Relaxed structures: YGaO3

In YGaO3, one Y atom in 8 was replaced by Sr, Ba or Hf. All runs used one cell of 40 atoms, in which the atoms and the lattice relaxed.

Sr substituting for Y in YGaO3 (Pnma), 1 in 8, spin-polarized, relaxed in r2SCAN:
40
Lattice="-5.5429 0 -5.2861 5.5421 0 -5.2853 -0.0004 -7.5729 -5.2857" pbc="T T T"
O -1.192 -7.254 -14.353
Sr 0.279 -5.68 -13.256
Ga 2.746 -7.566 -13.214
O -0.199 -5.68 -10.914
Ga -5.518 -7.568 -10.588
Ga 0.007 -3.769 -10.554
Y -2.41 -5.68 -10.46
Y 3.126 -5.68 -10.5
O 0.201 -1.893 -10.012
O -3.811 -7.24 -9.596
O -3.811 -4.119 -9.596
O 1.671 -7.16 -9.526
O 1.671 -4.2 -9.526
O 4.351 -4.105 -9.067
O -1.094 -7.215 -8.93
O -1.094 -4.144 -8.93
O -2.59 -1.886 -8.466
O 2.953 -1.9 -8.465
Y 0.346 -5.68 -8.058
Ga -2.796 -3.793 -7.929
Ga 2.742 -3.783 -7.924
Y -0.376 -1.9 -7.835
O -2.877 -5.68 -7.387
O 2.598 -5.68 -7.376
O 1.092 -3.379 -6.904
O -4.42 -3.335 -6.865
O 1.123 -0.452 -6.865
O -1.666 -3.358 -6.334
O 3.894 -3.392 -6.348
O -1.649 -0.395 -6.348
O 3.877 -0.428 -6.333
O -0.183 -5.68 -5.839
Y -3.126 -1.876 -5.37
Y 2.417 -1.911 -5.37
Ga 0.025 -3.791 -5.302
Ga 0.007 -0.017 -5.268
O 0.201 -1.893 -4.727
Ga 2.742 -0.003 -2.638
Y -0.376 -1.887 -2.55
O 1.093 -0.408 -1.618

Sr substituting for Y in YGaO3 (Pnma), 1 in 8, spin-polarized, relaxed in PBEsol:
40
Lattice="-5.5442 0 -5.2669 5.5459 0 -5.2687 0.0009 -7.5587 -5.2678" pbc="T T T"
O -1.182 -7.218 -14.295
Ga 2.75 -7.555 -13.169
Sr 0.3 -5.669 -13.217
O -0.206 -5.669 -10.894
Ga -5.523 -7.553 -10.547
Ga 0.009 -3.759 -10.517
Y -2.398 -5.669 -10.416
Y 3.146 -5.669 -10.449
O 0.213 -1.888 -9.957
O -3.801 -7.218 -9.573
O -3.801 -4.12 -9.573
O 1.677 -7.132 -9.502
O 1.677 -4.206 -9.502
O 4.362 -4.12 -9.029
O -1.087 -7.188 -8.894
O -1.087 -4.15 -8.894
O -2.579 -1.882 -8.459
O 2.966 -1.897 -8.459
Y 0.363 -5.669 -8.036
Ga -2.796 -3.783 -7.901
Ga 2.749 -3.778 -7.901
Y -0.388 -1.897 -7.8
O -2.885 -5.669 -7.341
O 2.586 -5.669 -7.329
O 1.089 -3.36 -6.887
O -4.427 -3.314 -6.847
O 1.118 -0.465 -6.848
O 3.892 -3.371 -6.321
O -1.671 -3.335 -6.309
O -1.653 -0.408 -6.32
O 3.874 -0.444 -6.31
O -0.191 -5.669 -5.841
Y -3.139 -1.868 -5.361
Y 2.406 -1.911 -5.362
Ga 0.021 -3.785 -5.28
Ga 0.008 -0.021 -5.25
O 0.212 -1.892 -4.689
Ga 2.748 -0.001 -2.634
Y -0.389 -1.882 -2.533
O 1.088 -0.419 -1.619

Sr substituting for Y in YGaO3 (Pnma), 1 in 8, spin-polarized, relaxed in r2SCAN+rVV10:
40
Lattice="-5.5283 0 -5.2714 5.5279 0 -5.2708 -0.0002 -7.5523 -5.2711" pbc="T T T"
O -1.187 -7.237 -14.31
Ga 2.738 -7.545 -13.178
Sr 0.277 -5.664 -13.218
O -0.193 -5.664 -10.881
Ga -5.503 -7.547 -10.558
Y 3.118 -5.664 -10.471
Ga 0.007 -3.759 -10.526
Y -2.404 -5.664 -10.432
O 0.197 -1.887 -9.988
O -3.802 -7.221 -9.57
O -3.802 -4.108 -9.57
O 1.667 -7.144 -9.502
O 1.667 -4.184 -9.502
O 4.341 -4.091 -9.039
O -1.091 -7.198 -8.904
O -1.091 -4.13 -8.904
O -2.587 -1.882 -8.439
O 2.941 -1.894 -8.439
Y 0.346 -5.664 -8.035
Ga -2.79 -3.783 -7.907
Ga 2.736 -3.773 -7.903
Y -0.375 -1.895 -7.815
O -2.868 -5.664 -7.369
O 2.596 -5.664 -7.359
O 1.09 -3.372 -6.887
O -4.408 -3.327 -6.848
O 1.12 -0.449 -6.848
O -1.661 -3.353 -6.314
O 3.884 -3.384 -6.328
O -1.644 -0.392 -6.329
O 3.867 -0.424 -6.314
O -0.179 -5.664 -5.821
Y -3.116 -1.872 -5.355
Y 2.412 -1.904 -5.355
Ga 0.025 -3.782 -5.286
Ga 0.007 -0.018 -5.255
O 0.197 -1.889 -4.716
Ga 2.736 -0.003 -2.631
Y -0.374 -1.881 -2.544
O 1.09 -0.404 -1.616

Ba substituting for Y in YGaO3 (Pnma), 1 in 8, spin-polarized, relaxed in r2SCAN:
40
Lattice="-5.5468 0 -5.3229 5.5368 0 -5.312 -0.005 -7.6074 -5.3175" pbc="T T T"
O -1.247 -7.31 -14.505
Ba 0.162 -5.706 -13.282
O -0.191 -5.706 -10.836
Y 3.095 -5.706 -10.581
Ga 0.001 -3.76 -10.591
Y -2.436 -5.706 -10.511
O 0.199 -1.894 -10.064
O -3.804 -7.298 -9.674
O -3.804 -4.113 -9.674
O 1.662 -7.195 -9.57
O 1.662 -4.216 -9.57
O 4.3 -4.101 -9.182
O -1.106 -7.275 -8.974
O -1.106 -4.136 -8.974
O -2.596 -1.885 -8.522
O 2.945 -1.918 -8.516
Y 0.332 -5.706 -8.138
Ga -2.802 -3.784 -7.98
Ga 2.717 -3.792 -7.971
Ga 2.74 -0.02 -7.975
Y -0.379 -1.916 -7.883
O -2.859 -5.706 -7.453
O 2.606 -5.706 -7.417
O 1.09 -3.392 -6.946
O -4.403 -3.321 -6.882
O 1.139 -0.483 -6.876
O -1.66 -3.353 -6.391
O 3.915 -3.424 -6.404
O 3.882 -0.45 -6.386
O -1.627 -0.38 -6.41
O -0.195 -5.706 -5.888
Ga 0.023 -7.603 -5.361
Ga 0.023 -3.808 -5.361
Y -3.111 -1.876 -5.4
Y 2.431 -1.928 -5.394
Ga 0.006 -0.043 -5.273
O 0.204 -1.91 -4.747
Ga 2.722 -0.012 -2.653
Y -0.374 -1.888 -2.565
O 1.095 -0.412 -1.628

Ba substituting for Y in YGaO3 (Pnma), 1 in 8, spin-polarized, relaxed in PBEsol:
40
Lattice="-5.5455 0 -5.3025 5.5374 0 -5.2938 -0.004 -7.5937 -5.2981" pbc="T T T"
O -1.238 -7.273 -14.447
Ba 0.175 -5.695 -13.228
O -0.197 -5.695 -10.803
Ga 0.002 -3.747 -10.55
Y -2.426 -5.695 -10.464
Y 3.112 -5.695 -10.533
O 0.212 -1.886 -10.007
O -3.792 -7.275 -9.648
O -3.792 -4.115 -9.648
O 1.668 -7.168 -9.543
O 1.668 -4.223 -9.543
O 4.307 -4.118 -9.145
O -1.097 -7.249 -8.932
O -1.097 -4.142 -8.932
O -2.584 -1.883 -8.512
O 2.958 -1.914 -8.507
Y 0.351 -5.695 -8.119
Ga -2.805 -3.776 -7.951
Ga 2.723 -3.786 -7.946
Ga 2.737 -0.021 -7.946
Y -0.39 -1.915 -7.846
O -2.876 -5.695 -7.409
O 2.601 -5.695 -7.368
O 1.088 -3.373 -6.927
O -4.412 -3.301 -6.863
O 1.13 -0.496 -6.859
O 3.913 -3.402 -6.377
O -1.667 -3.335 -6.362
O 3.874 -0.462 -6.358
O -1.629 -0.395 -6.381
O -0.203 -5.695 -5.893
Y -3.122 -1.867 -5.39
Y 2.419 -1.93 -5.385
Ga 0.022 -7.585 -5.339
Ga 0.022 -3.806 -5.339
Ga 0.006 -0.05 -5.252
O 0.216 -1.911 -4.709
Ga 2.727 -0.011 -2.648
Y -0.386 -1.882 -2.548
O 1.092 -0.423 -1.629

Ba substituting for Y in YGaO3 (Pnma), 1 in 8, spin-polarized, relaxed in r2SCAN+rVV10:
40
Lattice="-5.5319 0 -5.3081 5.5225 0 -5.298 -0.0047 -7.5852 -5.303" pbc="T T T"
O -1.243 -7.293 -14.463
Ba 0.16 -5.689 -13.245
O -0.184 -5.689 -10.803
Y 3.086 -5.689 -10.555
Ga 0.002 -3.75 -10.563
Y -2.428 -5.689 -10.482
O 0.196 -1.887 -10.04
O -3.795 -7.277 -9.647
O -3.795 -4.101 -9.647
O 1.659 -7.178 -9.547
O 1.659 -4.2 -9.547
O 4.289 -4.085 -9.155
O -1.103 -7.257 -8.948
O -1.103 -4.121 -8.948
O -2.593 -1.881 -8.495
O 2.934 -1.912 -8.49
Y 0.331 -5.689 -8.116
Ga -2.795 -3.775 -7.958
Ga 2.732 -0.018 -7.953
Ga 2.711 -3.781 -7.949
Y -0.377 -1.91 -7.863
O -2.849 -5.689 -7.437
O 2.603 -5.689 -7.399
O 1.087 -3.385 -6.929
O -4.391 -3.312 -6.865
O 1.136 -0.48 -6.86
O 3.905 -3.417 -6.386
O -1.656 -3.348 -6.371
O -1.622 -0.376 -6.391
O 3.871 -0.445 -6.366
O -0.191 -5.689 -5.869
Y -3.101 -1.871 -5.384
Y 2.426 -1.921 -5.379
Ga 0.024 -7.58 -5.346
Ga 0.024 -3.797 -5.346
Ga 0.007 -0.043 -5.26
O 0.201 -1.906 -4.737
Y -0.372 -1.883 -2.56
Ga 2.716 -0.011 -2.646
O 1.092 -0.408 -1.626

Hf substituting for Y in YGaO3 (Pnma), 1 in 8, relaxed in r2SCAN:
40
Lattice="-5.5735 0 -5.2407 5.5746 0 -5.2418 0.0005 -7.5855 -5.2412" pbc="T T T"
O -0.986 -7.078 -14.033
Hf 0.427 -5.689 -13.268
Ga -2.78 -7.578 -13.077
O -0.201 -5.689 -11.284
Ga -0.007 -3.788 -10.511
Y -2.387 -5.689 -10.392
Y 3.172 -5.689 -10.386
O 0.212 -1.878 -9.904
O 1.707 -7.162 -9.476
O 1.707 -4.217 -9.476
O -3.947 -7.059 -9.393
O -3.947 -4.319 -9.393
O -1.099 -7.12 -8.915
O -1.099 -4.258 -8.915
O 4.587 -4.3 -8.792
O -2.557 -1.889 -8.441
O 3.017 -1.904 -8.441
Y 0.402 -5.689 -7.967
Ga -2.785 -3.79 -7.86
Ga 2.789 -0.003 -7.861
Ga 2.793 -3.801 -7.837
Y -0.374 -1.905 -7.759
O -3.124 -5.689 -7.277
O 2.566 -5.689 -7.283
O -4.485 -3.355 -6.854
O 1.089 -0.438 -6.855
O 1.096 -3.374 -6.834
O -1.7 -3.408 -6.233
O 3.857 -3.355 -6.23
O -1.717 -0.438 -6.23
O 3.874 -0.385 -6.234
O -0.234 -5.689 -5.839
Y -3.177 -1.936 -5.346
Y 2.397 -1.856 -5.346
Ga -0.007 -0.005 -5.27
Ga 0.01 -7.572 -5.245
Ga 0.01 -3.806 -5.245
O 0.211 -1.915 -4.662
Y -0.374 -1.887 -2.518
O 1.096 -0.418 -1.592

Hf substituting for Y in YGaO3 (Pnma), 1 in 8, relaxed in PBEsol:
40
Lattice="-5.5737 0 -5.2245 5.5732 0 -5.2239 -0.0003 -7.5722 -5.2242" pbc="T T T"
O -0.987 -7.06 -13.985
Hf 0.432 -5.679 -13.225
Ga -2.782 -7.565 -13.037
O -0.215 -5.679 -11.254
Ga -0.009 -3.782 -10.474
Y -2.379 -5.679 -10.35
Y 3.183 -5.679 -10.346
O 0.221 -1.877 -9.854
O 1.711 -7.138 -9.451
O 1.711 -4.22 -9.451
O -3.944 -7.035 -9.368
O -3.944 -4.323 -9.368
O -1.094 -7.097 -8.879
O -1.094 -4.261 -8.879
O 4.587 -4.298 -8.761
O -2.548 -1.886 -8.432
O 3.025 -1.9 -8.432
Y 0.412 -5.679 -7.95
Ga -2.784 -3.783 -7.837
Ga 2.792 -3.793 -7.812
Y -0.385 -1.9 -7.727
O -3.131 -5.679 -7.237
O 2.557 -5.679 -7.241
O 1.091 -3.354 -6.819
O -4.493 -3.345 -6.841
O 1.081 -0.441 -6.841
O -1.705 -3.391 -6.209
O 3.85 -3.339 -6.203
O -1.723 -0.447 -6.203
O 3.869 -0.395 -6.208
O -0.244 -5.679 -5.84
Y -3.187 -1.936 -5.336
Y 2.386 -1.85 -5.336
Ga -0.009 -0.004 -5.25
Ga 0.01 -7.561 -5.229
Ga 0.01 -3.798 -5.229
O 0.221 -1.909 -4.63
Ga -2.784 -0.003 -2.612
Y -0.385 -1.886 -2.503
O 1.091 -0.433 -1.594

Hf substituting for Y in YGaO3 (Pnma), 1 in 8, relaxed in r2SCAN+rVV10:
40
Lattice="-5.5638 0 -5.2264 5.5642 0 -5.2268 0.0002 -7.5567 -5.2266" pbc="T T T"
O -0.986 -7.054 -13.991
Hf 0.429 -5.668 -13.228
Ga -2.775 -7.549 -13.043
O -0.2 -5.668 -11.247
Ga -0.007 -3.776 -10.481
Y -2.383 -5.668 -10.365
Y 3.168 -5.668 -10.355
O 0.207 -1.872 -9.879
O 1.702 -7.137 -9.452
O 1.702 -4.198 -9.452
O -3.939 -7.037 -9.372
O -3.939 -4.298 -9.372
O -1.097 -7.096 -8.884
O -1.097 -4.239 -8.884
O 4.577 -4.281 -8.765
O -2.556 -1.882 -8.415
O 3.008 -1.897 -8.415
Y 0.402 -5.668 -7.944
Ga -2.779 -3.776 -7.838
Ga 2.789 -3.786 -7.817
Y -0.375 -1.898 -7.737
O -3.113 -5.668 -7.259
O 2.565 -5.668 -7.267
O -4.479 -3.35 -6.842
O 1.094 -3.363 -6.818
O 1.085 -0.428 -6.842
O -1.698 -3.396 -6.212
O 3.849 -3.346 -6.21
O -1.715 -0.432 -6.209
O 3.866 -0.382 -6.213
O -0.231 -5.668 -5.82
Y -3.173 -1.927 -5.331
Y 2.391 -1.851 -5.331
Ga -0.007 -0.003 -5.254
Ga 0.009 -7.544 -5.229
Ga 0.009 -3.791 -5.229
O 0.206 -1.906 -4.653
Ga -2.779 -0.003 -2.612
Y -0.375 -1.881 -2.51
O 1.094 -0.415 -1.591
